Relaxed structures: amorphous SiO2/HfO2 with an oxide layer of 75% Tc and 25% Ti

Each slab has the added oxide between SiO2 below and HfO2 above. Learned potentials melted, quenched and relaxed it. DFT then relaxed only its middle, for up to 12 steps.

A slab (Hf24O121Si24Tc6Ti2), relaxed in r2SCAN:
177
Lattice="10.5 0 0 0 10.5 0 0 0 31" pbc="T T F"
O 0.797 4.043 5.046
O 8.543 4.627 5.022
O 10.306 6.548 5.045
O 1.223 1.496 5.054
O 3.434 2.932 5.338
O 5.775 4.204 5.283
O 0.224 9.252 5.382
Si 10.056 5 5.527
Si 1.808 2.898 5.662
Si 1.114 0.074 5.835
Si 7.151 4.893 5.846
O 6.842 6.506 5.879
O 2.092 7.518 5.875
Si 0.482 7.724 5.927
O 2.669 10.062 5.888
Si 4.738 3.371 6.241
O 4.549 8.046 6.184
Si 3.081 8.616 6.522
Si 5.918 7.465 6.816
O 5.706 2.26 7.011
O 0.391 0.531 7.203
O 10.038 4.964 7.158
O 1.788 3.089 7.3
O 7.397 4.171 7.293
O 6.677 8.809 7.297
O 8.363 1.619 7.388
O 4.088 4.281 7.437
O 0.072 7.45 7.502
Si 7.131 2.637 7.778
Si 9.507 0.617 8.011
O 5.611 6.534 8.108
O 2.691 8.867 8.088
O 8.942 9.605 8.115
Si 2.647 4.184 8.172
O 1.87 5.605 8.162
Si 0.286 5.98 8.183
Si 7.537 9.067 8.643
O 10.058 1.25 9.365
O 6.894 2.428 9.415
Si 3.277 8.467 9.534
O 7.049 10.371 9.465
O 10.077 6 9.597
Si 5.119 6.988 9.603
O 7.798 7.836 9.629
O 4.923 8.656 9.586
O 2.38 3.751 9.766
O 3.491 6.827 9.844
Si 7.107 1.147 10.444
O 2.361 9.277 10.543
O 6.065 6.47 10.811
Si 10.065 1.262 10.955
Si 7.406 7.368 11.142
Si 1.527 3.763 11.169
Si 10.229 6.343 11.164
O 8.484 1.381 11.315
O 0.497 2.53 11.353
O 0.457 7.745 11.476
O 6.033 0.706 11.594
O 0.691 5.103 11.641
O 0.179 10.394 11.569
O 8.68 6.506 11.707
Si 1.22 9.162 11.685
O 6.995 8.655 12.034
O 2.695 3.553 12.316
Si 6.134 9.931 12.628
O 4.638 9.449 13.004
O 1.991 9.203 13.071
O 4.925 5.123 13.224
Tc 3.609 4.238 13.747
O 6.96 10.485 13.916
Si 3.351 9.231 13.982
O 2.563 5.244 14.63
O 4.145 2.995 14.732
O 0.202 6.232 14.782
O 3.368 7.812 14.759
O 3.152 0.007 14.99
O 8.155 5.168 14.987
O 10.172 3.312 15.389
O 8.334 1.391 15.476
O 6.121 6.871 15.533
Tc 9.7 5.051 15.604
Ti 1.806 7.226 15.614
O 5.519 9.451 15.687
Tc 6.771 0.07 15.801
O 1.124 8.889 15.824
Si 9.586 1.939 16.244
Ti 2.027 10.456 16.415
O 0.438 1.064 16.53
O 5.854 1.332 16.653
O 7.798 9.747 16.832
O 2.014 6.396 17.115
O 9.65 5.42 17.218
Tc 5.864 6.538 17.151
O 4.391 5.662 17.348
O 2.769 1.391 17.579
O 7.095 5.524 17.665
O 9.366 2.486 17.755
O 2.66 9.318 17.759
O 1.628 3.831 18.001
O 5.834 8.008 18.154
Hf 4.662 1.794 18.328
O 0.242 8.152 18.353
Hf 0.924 2.13 18.564
Hf 2.743 5.246 18.801
O 6.418 2.75 18.919
O 4.027 3.545 19.022
Tc 1.587 8.731 19.143
O 1.29 0.102 19.419
O 2.696 7.419 19.405
O 4.841 0.3 19.627
Hf 8.337 2.902 19.605
O 10.29 3.671 19.82
Hf 6.005 8.976 19.965
O 7.591 10.022 20.046
O 9.551 1.261 20.218
O 7.704 4.748 20.237
O 1.31 5.52 20.366
O 4.315 5.583 20.369
O 1.708 2.28 20.514
Hf 5.56 3.864 20.577
O 0.998 8.725 20.908
O 6.545 7.381 21.117
O 4.407 8.767 21.155
O 7.374 2.403 21.294
Hf 0.744 0.438 21.445
O 4.61 2.396 21.423
Tc 0.75 3.705 21.392
Hf 4.38 0.484 21.74
Hf 8.015 0.57 21.67
Hf 7.902 6.059 21.744
O 9.387 7.324 21.75
Hf 0.803 6.786 21.879
Hf 4.51 6.849 21.897
O 10.4 2.408 22.204
O 2.254 4.182 22.207
O 9.96 4.87 22.211
O 6.051 5.031 22.302
O 9.671 10.13 22.347
O 6.194 10.248 22.277
O 2.543 10.474 22.264
O 2.661 7.166 22.363
O 0.886 0.82 23.945
O 4.392 0.816 23.94
O 7.897 0.817 23.94
O 4.402 6.071 23.945
O 7.896 6.07 23.949
O 0.896 6.072 23.954
O 0.893 3.546 24.143
O 4.396 3.543 24.131
O 7.896 3.542 24.14
O 0.891 8.792 24.146
O 4.392 8.791 24.139
O 7.896 8.789 24.141
Hf 2.647 4.662 24.429
Hf 6.146 4.66 24.428
Hf 9.643 4.661 24.435
Hf 2.642 9.909 24.428
Hf 6.144 9.905 24.422
Hf 9.642 9.909 24.429
Hf 0.892 2.073 25.529
Hf 4.394 2.074 25.521
Hf 7.893 2.069 25.526
Hf 0.893 7.325 25.539
Hf 4.395 7.322 25.532
Hf 7.894 7.322 25.535
O 2.642 0.781 25.896
O 6.145 0.777 25.891
O 9.64 0.778 25.902
O 2.652 6.03 25.904
O 6.145 6.027 25.905
O 9.643 6.029 25.911
O 2.647 3.222 25.951
O 6.141 3.219 25.952
O 9.642 3.22 25.959
O 2.643 8.473 25.959
O 6.143 8.471 25.955
O 9.642 8.473 25.963

A slab (Hf24O121Si24Tc6Ti2), relaxed in r2SCAN:
177
Lattice="10.5 0 0 0 10.5 0 0 0 32" pbc="T T F"
O 4.267 8.167 5.497
O 4.216 2.88 5.625
O 5.078 5.465 5.55
O 3.462 0.288 5.739
O 9.48 2.924 5.937
O 1.594 2.156 6.019
O 6.843 3.628 5.989
O 1.657 8.867 6.136
Si 5.203 6.975 6.176
Si 3.259 9.254 6.247
Si 3.172 1.799 6.296
Si 5.261 3.991 6.25
O 6.788 7.422 6.278
O 10.28 0.239 6.372
O 8.656 5.58 6.459
O 9.494 8.159 6.508
Si 0.085 1.847 6.568
Si 8.335 3.964 6.564
Si 8.275 7.118 6.94
Si 0.212 9.227 6.859
O 4.516 6.729 7.615
O 3.715 9.208 7.817
O 3.427 1.845 7.907
O 4.916 3.97 7.862
O 8.313 3.641 8.144
O 0.013 2.103 8.169
O 0.502 9.185 8.477
O 8.092 7.309 8.56
Si 3.869 7.798 8.615
Si 4.4 2.756 8.835
Si 9.313 2.744 9.038
O 2.362 7.375 9.043
O 5.733 1.923 9.23
O 8.354 1.492 9.555
Si 1.028 8.111 9.552
O 10.42 6.943 9.728
O 4.728 8.289 9.926
Si 8.832 7.133 9.963
Si 6.871 1.381 10.23
O 10.056 3.525 10.222
O 3.641 2.831 10.314
O 3.6 0.202 10.369
O 6.283 10.394 10.598
O 8.265 5.831 10.718
Si 4.821 9.674 10.79
O 8.56 8.443 10.894
O 1.23 8.913 10.935
Si 3.036 1.526 11.162
O 1.432 1.839 11.234
Si 0.347 3.01 11.546
O 7.052 2.287 11.578
O 3.391 5.713 11.602
O 5.911 5.794 11.815
Si 7.513 5.781 12.145
O 1.081 4.308 12.161
O 4.601 9.33 12.385
O 9.645 2.453 12.49
Si 2.014 5.566 12.48
Si 1.039 8.514 12.493
Si 8.549 8.522 12.519
O 1.144 6.904 12.567
O 3.463 1.117 12.713
Si 8.071 2.828 12.725
O 7.922 4.425 12.903
O 7.965 7.082 13.02
O 10.051 8.835 13.038
O 7.672 9.742 13.119
Tc 4.609 5.483 13.15
O 2.113 9.351 13.337
Si 3.554 10.107 13.391
O 5.12 3.941 13.568
O 2.858 5.425 13.881
O 7.639 2.091 14.102
O 5.247 6.602 14.205
Ti 7.586 0.357 14.531
O 2.46 2.774 14.528
O 3.943 10.025 14.974
O 5 1.992 15.345
O 10.149 5.193 15.342
O 9.085 0.044 15.628
Tc 3.622 2.874 15.743
O 6.372 10.319 15.669
O 0.016 2.576 15.848
O 3.992 4.548 16.137
Si 4.97 9.668 16.221
O 5.202 8.061 16.323
O 10.376 8.265 16.424
Tc 10.308 4.068 16.574
Tc 9.231 9.358 16.945
O 2.937 2.378 17.257
O 7.104 6.006 17.288
O 2.552 7.744 17.337
O 7.766 8.566 17.302
O 8.772 4.016 17.45
O 1.267 4.503 17.477
Ti 6.005 7.291 17.764
O 4.769 10.112 17.774
Hf 3.368 4.456 18.24
O 5.282 3.392 18.385
O 9.715 10.161 18.367
O 4.848 6.003 18.482
Hf 6.971 4.464 18.568
O 0.239 6.863 18.574
O 10.403 2.386 18.788
Tc 1.819 7.631 18.831
O 1.286 9.279 19.17
O 2.625 6.12 19.483
O 5.982 8.024 19.597
Hf 4.995 10.033 19.807
O 8.108 3.258 19.94
O 3.103 3.592 19.882
O 6.169 1.173 20.044
O 7.95 5.637 19.951
O 3.466 8.353 20.1
O 3.595 0.915 20.194
Tc 9.905 2.792 20.338
O 8.778 8.237 20.271
O 10.424 4.487 20.444
Hf 9.748 6.41 20.449
O 9.053 0.954 20.508
Hf 4.816 2.718 20.511
O 5.699 4.647 20.517
Hf 4.775 6.534 20.578
Hf 10.098 9.738 20.633
O 0.79 7.584 21.033
O 0.749 2.138 21.307
O 6.314 9.787 21.599
Hf 7.439 1.139 21.773
Hf 7.362 4.583 21.833
O 1.12 10.021 21.843
Hf 2.477 1.123 21.879
Hf 7.449 8.187 21.862
Hf 2.429 8.314 21.936
O 6.287 6.553 21.97
O 6.321 2.8 22.05
O 8.851 2.946 22.243
O 3.601 6.656 22.191
O 3.717 2.631 22.275
O 8.895 6.315 22.274
O 8.855 9.772 22.322
O 3.63 9.915 22.341
O 2.438 1.131 23.953
O 7.688 1.128 23.953
O 2.438 4.629 23.955
O 7.685 4.63 23.955
O 2.438 8.13 23.952
O 7.688 8.126 23.952
O 4.965 1.131 24.154
O 10.218 1.127 24.153
O 4.966 4.633 24.153
O 10.216 4.625 24.154
O 4.967 8.131 24.151
O 10.216 8.128 24.151
Hf 3.855 2.881 24.438
Hf 9.105 2.876 24.439
Hf 3.854 6.382 24.438
Hf 9.105 6.377 24.438
Hf 3.855 9.88 24.438
Hf 9.106 9.879 24.438
Hf 1.194 1.126 25.541
Hf 6.441 1.129 25.54
Hf 1.192 4.625 25.54
Hf 6.44 4.63 25.541
Hf 1.191 8.126 25.539
Hf 6.443 8.129 25.539
O 2.489 2.878 25.911
O 7.736 2.878 25.91
O 2.489 6.38 25.912
O 7.74 6.381 25.912
O 2.489 9.878 25.911
O 7.738 9.881 25.909
O 0.048 2.875 25.965
O 5.295 2.882 25.966
O 0.049 6.376 25.963
O 5.298 6.383 25.965
O 0.048 9.876 25.965
O 5.297 9.879 25.965

A slab (Hf24O121Si24Tc6Ti2), relaxed in r2SCAN:
177
Lattice="10.5 0 0 0 10.5 0 0 0 32" pbc="T T F"
O 6.141 0.869 5.45
O 5.346 5.989 5.628
O 4.824 8.987 5.571
O 8.602 1.873 5.737
O 6.362 3.542 5.676
O 3.577 0.885 6.07
Si 7.016 2.098 6.077
Si 4.957 0.007 6.178
O 0.947 1.643 6.21
O 10.083 3.88 6.199
Si 5.143 7.518 6.238
O 1.465 5.712 6.304
O 9.335 6.486 6.261
Si 9.977 2.309 6.545
Si 5.979 4.816 6.606
O 6.708 7.78 6.718
Si 10.425 5.354 6.756
Si 2.174 0.802 6.891
O 1.809 9.721 6.862
Si 7.979 6.825 7.136
O 3.753 7.246 7.101
O 7.331 5.355 7.325
Si 2.366 6.455 7.455
O 6.782 2.084 7.689
O 5.356 10.391 7.775
O 5.014 4.557 7.886
O 1.222 7.476 8
O 9.706 1.882 8.092
Si 1.21 9.049 8.21
O 10.347 5.186 8.371
Si 6.513 0.741 8.546
O 2.41 1.189 8.487
O 8.545 7.534 8.456
O 10.334 9.829 8.485
O 2.702 5.34 8.582
O 7.905 10.429 8.565
Si 9.359 0.531 8.926
Si 4.13 4.897 9.203
O 2.186 9.285 9.474
Si 2.485 0.314 9.883
Si 10.346 5.287 9.964
Si 8.437 7.399 10.039
O 6.191 1.158 10.056
O 4.084 3.561 10.12
O 4.54 6.11 10.242
O 8.869 5.864 10.422
O 9.37 0.936 10.493
O 6.973 7.866 10.55
O 3.878 0.253 10.645
O 0.274 3.854 10.589
O 0.91 6.338 10.617
O 9.486 8.422 10.737
O 1.392 0.79 10.956
Si 5.266 0.709 11.291
Si 10.46 0.907 11.692
Si 4.042 3.362 11.745
Si 4.34 6.27 11.871
Si 6.572 8.41 12.037
O 5.959 9.935 12.048
O 2.484 3.133 12.108
Si 0.919 3.562 12.067
O 4.941 2.058 12.164
Si 1.218 6.449 12.209
O 2.826 6.74 12.316
Si 9.581 8.626 12.345
O 4.574 4.743 12.437
O 5.408 7.345 12.491
O 0.047 2.278 12.574
O 10.101 10.136 12.641
O 0.826 4.988 12.863
O 0.228 7.577 12.876
O 8.015 8.405 12.871
O 9.226 1.366 15.083
O 2.916 5.05 15.087
O 1.637 2.307 15.184
O 8.362 3.942 15.24
O 6.002 8.695 15.437
O 4.341 2.152 15.613
O 2.817 10.371 15.668
O 5.486 5.65 15.778
Tc 2.846 1.509 16.036
O 0.121 5.76 16.032
Tc 8.857 2.615 16.123
Tc 3.918 5.496 16.345
O 7.951 7.1 16.53
Tc 6.858 8.337 16.834
O 3.383 7.041 17.048
O 7.596 2.084 17.217
O 10.24 3.023 17.174
O 7.74 9.743 17.362
O 3.866 4.313 17.625
Tc 0.19 6.092 17.666
O 0.185 0.194 17.919
O 2.559 1.744 17.855
O 0.211 7.837 17.893
O 5.741 7.91 18.144
O 1.639 5.358 18.335
O 5.327 0.556 18.367
O 9.367 5.443 18.48
O 3.034 9.702 18.768
Hf 7.365 0.758 18.892
Hf 0.303 1.899 18.874
O 6.902 4.606 18.917
Hf 3.79 7.811 18.984
Hf 1.024 9.392 19.126
Ti 3.861 0.924 19.174
Ti 2.994 4.345 19.561
O 9.083 1.627 19.734
O 4.06 2.877 19.731
O 4.122 5.935 19.768
O 1.968 7.591 19.892
O 1.387 3.378 19.991
O 1.318 0.724 20.245
O 6.627 1.915 20.293
O 7.733 9.88 20.316
Tc 7.327 5.026 20.474
O 7.678 6.722 20.567
O 4.542 8.25 20.812
O 0.176 9.056 20.891
O 4.287 0.757 21.029
O 8.613 4.102 21.035
O 5.878 4.698 21.527
O 3.238 4.485 21.551
O 0.627 5.452 21.567
Hf 7.77 1.178 21.797
Hf 4.511 2.716 21.755
Hf 4.499 6.347 21.783
Hf 0.978 7.343 21.753
Hf 1.101 3.619 22.04
Hf 7.958 8.636 22.007
Hf 0.708 0.219 22.129
Hf 4.468 9.629 22.265
O 10.161 2.148 22.38
O 2.473 9.817 22.399
O 6.47 10.136 22.439
O 9.199 10.273 22.442
O 2.607 2.217 22.552
O 2.827 7.093 22.588
O 6.108 7.396 22.579
O 9.582 7.475 22.578
O 6.215 2.218 22.666
O 0.944 3.483 24.203
O 4.437 3.486 24.201
O 7.945 3.483 24.199
O 0.942 8.732 24.198
O 4.437 8.735 24.197
O 7.945 8.733 24.195
O 0.946 0.956 24.392
O 4.445 0.96 24.391
O 7.947 0.958 24.393
O 0.948 6.205 24.393
O 4.445 6.209 24.392
O 7.947 6.207 24.387
Hf 2.695 2.077 24.685
Hf 6.197 2.075 24.683
Hf 9.697 2.075 24.685
Hf 2.695 7.326 24.684
Hf 6.197 7.325 24.679
Hf 9.698 7.324 24.68
Hf 0.946 4.739 25.786
Hf 4.445 4.742 25.784
Hf 7.947 4.741 25.78
Hf 0.946 9.988 25.782
Hf 4.445 9.991 25.782
Hf 7.946 9.987 25.78
O 6.196 8.699 26.147
O 9.695 8.696 26.15
O 2.697 0.641 26.211
O 6.196 0.639 26.21
O 9.697 0.638 26.212
O 2.695 3.45 26.157
O 9.696 3.447 26.155
O 6.195 3.45 26.151
O 2.698 5.892 26.213
O 6.199 5.891 26.207
O 9.695 5.89 26.209
O 2.693 8.699 26.153

A slab (Hf24O121Si24Tc6Ti2), relaxed in r2SCAN:
177
Lattice="10.5 0 0 0 10.5 0 0 0 32" pbc="T T F"
O 1.266 4.502 5.425
O 0.423 7.21 5.534
O 9.204 5.132 5.602
O 2.024 1.841 5.751
O 6.231 4.824 5.79
O 1.295 9.807 5.819
O 7.524 7.031 5.859
O 6.347 9.361 5.94
Si 0.225 5.643 5.99
O 9.134 9.117 5.973
O 3.734 3.728 6.134
Si 7.704 5.474 6.197
Si 2.143 3.384 6.254
Si 0.193 8.676 6.259
O 3.873 10.435 6.342
Si 7.675 8.526 6.42
Si 2.305 0.413 6.484
Si 4.957 4.532 6.819
Si 5.14 9.681 7.015
O 4.251 5.845 7.457
O 0.579 5.734 7.584
O 7.866 5.01 7.745
O 1.551 3.405 7.796
O 4.654 8.32 7.755
O 0.396 8.59 7.85
O 5.615 3.677 8.036
O 7.579 8.41 8.046
O 2.048 0.667 8.068
O 5.914 10.472 8.217
O 7.849 2.363 8.485
Si 4.088 7.032 8.544
Si 7.139 3.821 8.565
Si 1.022 4.642 8.708
O 2.556 7.418 8.895
Si 7.001 9.549 9.04
Si 1.189 8.236 9.198
O 10.374 1.409 9.351
O 8.271 10.462 9.39
Si 1.329 0.685 9.492
Si 8.754 1.475 9.539
O 10.2 4.666 9.691
O 2.197 4.863 9.825
O 4.835 6.561 9.877
O 0.152 7.321 10.014
O 1.341 9.638 10.006
O 7.067 4.301 10.102
O 6.536 8.858 10.433
O 2.288 1.524 10.498
Si 10.121 5.982 10.71
O 8.438 1.98 11.018
O 8.605 6.186 11.191
Si 2.073 4.933 11.467
Si 7.435 5.094 11.453
Si 4.735 6.458 11.492
O 5.084 0.02 11.742
O 0.712 5.706 11.886
Si 5.819 9.089 11.869
Si 2.314 1.958 12.046
O 3.43 5.64 11.972
O 6.093 5.774 12.023
O 1.875 3.488 12.15
O 4.681 7.958 12.077
Si 7.892 2.456 12.448
O 8.024 4.064 12.546
O 6.314 2.143 12.642
O 1.26 0.927 12.774
O 3.702 1.878 12.845
Si 5.115 1.12 12.929
O 1.329 8.681 12.928
O 6.775 9.106 13.2
O 8.778 1.719 13.541
Tc 1.141 10.009 13.92
O 5.282 0.359 14.348
O 10.064 9.795 14.622
Si 6.395 9.695 14.702
O 2.398 9.916 15.007
O 2.967 5.814 15.216
Hf 9.133 1.157 15.348
O 0.606 1.532 15.342
O 5.026 4.016 15.284
O 7.589 10.413 15.539
O 5.914 8.605 15.793
O 8.143 2.974 15.863
O 7.459 5.709 16.042
Tc 3.666 4.573 16.095
O 2.54 3.251 16.394
O 0.716 7.596 16.602
Tc 7.794 4.326 16.926
Hf 1.162 1.875 17.2
O 9.691 1.325 17.486
Ti 6.256 9.195 17.547
O 4.098 5.141 17.689
O 5.056 10.481 17.662
O 2.113 0.36 17.806
O 9.155 4.621 17.866
O 6.437 3.942 17.962
Tc 1.406 7.108 18.048
O 1.488 5.316 18.053
O 3.017 7.776 18.192
O 7.762 9.954 18.492
O 5.663 7.949 18.697
O 3.951 2.508 18.846
Hf 3.683 0.437 19.016
Ti 8.746 0.84 19
O 1.233 2.845 19.092
O 0.44 7.662 19.309
O 7.749 2.22 19.43
Hf 2.879 4.217 19.351
Hf 5.81 2.776 19.681
Hf 4.258 7.569 20.059
O 8.156 7.588 20.073
O 5.438 0.842 20.203
O 2.842 6.115 20.192
O 4.913 4.457 20.345
O 3.551 9.366 20.289
O 9.903 0.783 20.536
O 2.445 0.877 20.793
O 9.379 5.133 20.789
Hf 1.041 2.141 20.988
O 5.832 6.613 21.189
O 2.193 3.904 21.257
O 6.213 9.116 21.416
Tc 7.324 7.736 21.497
O 5.949 2.734 21.792
O 0.702 8.956 22.003
Hf 5.925 0.699 22.125
O 3.219 7.761 22.095
Hf 5.902 4.753 22.239
Hf 2.416 5.863 22.166
Hf 2.529 9.721 22.18
Hf 9.727 10.2 22.339
O 10.456 3.241 22.416
Tc 9.448 4.622 22.381
O 7.929 3.822 22.641
O 8.455 8.508 22.562
O 7.628 6.16 22.698
O 7.831 0.645 22.773
O 0.786 0.888 22.826
O 0.438 5.868 22.8
O 4.125 0.51 22.874
O 4.202 5.463 22.901
O 2.452 4.744 24.473
O 5.956 4.736 24.476
O 9.452 4.74 24.473
O 2.447 9.991 24.472
O 5.954 9.987 24.478
O 9.444 9.99 24.476
O 2.453 2.015 24.674
O 5.953 2.011 24.681
O 9.45 2.015 24.676
O 2.45 7.267 24.658
O 5.949 7.261 24.666
O 9.448 7.264 24.662
Hf 0.7 0.9 24.962
Hf 4.2 0.9 24.968
Hf 7.701 0.898 24.969
Hf 0.699 6.15 24.951
Hf 4.198 6.148 24.956
Hf 7.7 6.145 24.956
Hf 2.453 3.486 26.058
Hf 5.954 3.483 26.063
Hf 9.454 3.486 26.06
Hf 2.449 8.731 26.052
Hf 5.951 8.728 26.056
Hf 9.449 8.729 26.055
O 0.701 4.775 26.424
O 4.2 4.774 26.428
O 7.704 4.773 26.431
O 0.695 10.02 26.427
O 4.195 10.019 26.43
O 7.698 10.017 26.436
O 0.704 2.334 26.489
O 4.202 2.334 26.495
O 7.704 2.332 26.497
O 0.7 7.579 26.478
O 4.197 7.579 26.482
O 7.699 7.577 26.483

A slab (Hf24O121Si24Tc6Ti2), relaxed in r2SCAN:
177
Lattice="10.5 0 0 0 10.5 0 0 0 32" pbc="T T F"
O 4.432 2.27 5.397
O 1.666 3.479 5.514
O 6.175 0.134 5.682
O 9.395 3.806 5.741
O 7.003 2.709 5.815
Si 5.783 1.675 6.124
Si 3.135 2.977 6.13
O 8.606 9.774 6.066
O 6.801 7.912 6.339
O 7.207 5.324 6.357
O 0.163 8.031 6.389
Si 0.353 3.848 6.465
Si 7.929 3.869 6.468
Si 7.053 9.508 6.508
O 0.58 0.2 6.623
O 3.737 4.37 6.695
O 2.503 6.864 6.842
Si 10.016 9.482 6.806
O 2.725 1.775 7.135
O 0.433 5.36 7.082
Si 6.63 6.561 7.244
Si 0.928 6.899 7.295
Si 3.577 5.791 7.441
O 5.041 6.431 7.533
Si 1.262 1.297 7.625
O 0.365 2.667 7.612
O 5.627 1.62 7.759
O 8.175 3.65 8.054
O 6.676 9.743 8.081
O 9.646 9.429 8.374
O 7.392 6.573 8.689
Si 6.426 0.661 8.816
O 2.892 5.455 8.872
O 0.65 7.372 8.85
O 1.536 0.612 9.054
O 7.923 1.244 9.079
Si 8.168 2.809 9.42
Si 10.204 8.481 9.597
O 9.549 3.251 10.143
O 5.378 5.318 10.075
Si 6.837 6.117 10.149
O 5.764 0.495 10.292
Si 3.744 5.488 10.277
O 6.983 3.182 10.507
Si 1.504 0.138 10.56
O 9.107 7.908 10.627
O 0.59 9.339 10.636
O 8.188 5.441 10.841
O 6.501 7.463 10.986
O 3.512 6.888 11.072
O 2.965 10.222 11.091
O 2.975 4.35 11.176
Si 9.35 4.36 11.322
O 0.942 1.327 11.514
O 0.309 4.919 11.73
Si 6.175 0.353 11.876
Ti 7.877 8.064 11.981
O 7.408 9.823 12.075
Si 7.049 3.251 12.164
Si 1.809 4.59 12.306
O 8.623 3.543 12.538
O 6.541 1.779 12.578
Si 3.372 9.997 12.641
Si 3.443 6.971 12.699
O 4.938 10.272 12.731
O 6.224 4.438 12.899
Si 1.351 1.657 13.04
O 3.038 8.486 13.13
O 1.733 3.216 13.182
O 2.304 5.882 13.161
O 4.856 6.591 13.346
O 7.511 6.82 13.348
O 2.494 0.593 13.5
O 9.684 9.069 13.513
Si 6.249 5.861 13.758
O 0.02 1.358 13.966
Tc 9.654 10.374 14.607
O 8.052 0.24 14.939
O 6.127 8.71 15.064
O 4.654 1.245 15.264
O 6.225 5.577 15.355
O 1.301 7.634 15.371
O 3.74 6.484 16.028
O 10.425 9.936 16.027
O 2.576 2.775 16.107
O 3.398 9.288 16.149
Tc 2.652 7.784 16.347
Tc 4.069 2.153 16.532
Tc 6.555 8.801 16.674
O 8.197 8.476 16.833
O 8.839 1.929 16.93
O 5.237 3.418 16.867
Hf 5.61 5.473 17.235
O 6.148 10.376 17.323
O 5.7 7.56 17.587
O 0.608 5.042 17.89
O 3.91 1.173 18.007
O 7.461 5.343 18.067
O 2.196 7.612 18.057
O 3.896 5.32 18.456
Tc 8.835 1.684 18.588
O 9.531 0.178 18.812
Hf 9.321 5.278 18.812
O 7.086 1.752 18.916
O 9.908 3.089 19.007
Hf 2.037 5.749 18.984
Hf 5.468 0.554 19.271
O 10.327 6.92 19.477
O 6.407 9.507 19.948
O 3.789 9.403 19.999
O 5.053 1.827 20.711
O 8.916 4.597 20.686
O 1.403 4.663 20.684
O 2.172 7.115 20.831
O 1.472 1.835 20.906
O 8.833 1.8 20.88
Hf 10.37 8.069 21.079
Hf 10.417 3.064 21.184
O 8.493 7.056 21.268
O 4.978 7.503 21.306
Tc 3.364 8.493 21.383
Hf 7.067 8.521 21.525
O 9.039 9.521 21.457
O 1.476 9.389 21.551
O 6.383 4.652 22.244
Hf 5.112 2.849 22.337
Hf 1.796 0.755 22.444
O 3.819 4.629 22.375
Hf 8.389 5.454 22.42
Hf 8.391 0.719 22.498
Hf 1.671 5.582 22.475
O 3.61 9.643 22.626
Ti 5.059 6.002 22.664
O 10.37 4.422 22.768
O 0.175 7.035 22.78
O 6.897 9.911 22.786
O 10.409 1.585 22.947
O 3.385 1.923 23.003
O 6.884 2.083 23.001
O 3.29 7.037 23.017
O 6.781 6.98 23.032
O 1.627 0.6 24.629
O 5.128 0.604 24.629
O 8.635 0.6 24.629
O 1.626 5.85 24.63
O 5.125 5.853 24.628
O 8.635 5.852 24.629
O 1.627 3.129 24.825
O 5.123 3.131 24.822
O 8.624 3.129 24.827
O 1.623 8.378 24.828
O 5.123 8.38 24.825
O 8.62 8.378 24.827
Hf 3.374 2.017 25.112
Hf 6.873 2.019 25.113
Hf 10.375 2.015 25.112
Hf 3.372 7.268 25.114
Hf 6.871 7.267 25.115
Hf 10.372 7.266 25.115
Hf 1.626 4.602 26.214
Hf 5.124 4.603 26.212
Hf 8.627 4.602 26.213
Hf 1.624 9.853 26.214
Hf 5.124 9.853 26.214
Hf 8.624 9.852 26.214
O 3.373 0.648 26.585
O 6.876 0.647 26.584
O 10.376 0.646 26.587
O 3.376 3.456 26.639
O 6.872 3.457 26.638
O 10.376 3.456 26.636
O 3.374 5.898 26.587
O 6.875 5.896 26.584
O 10.376 5.897 26.589
O 3.374 8.708 26.64
O 6.87 8.706 26.642
O 10.371 8.706 26.639
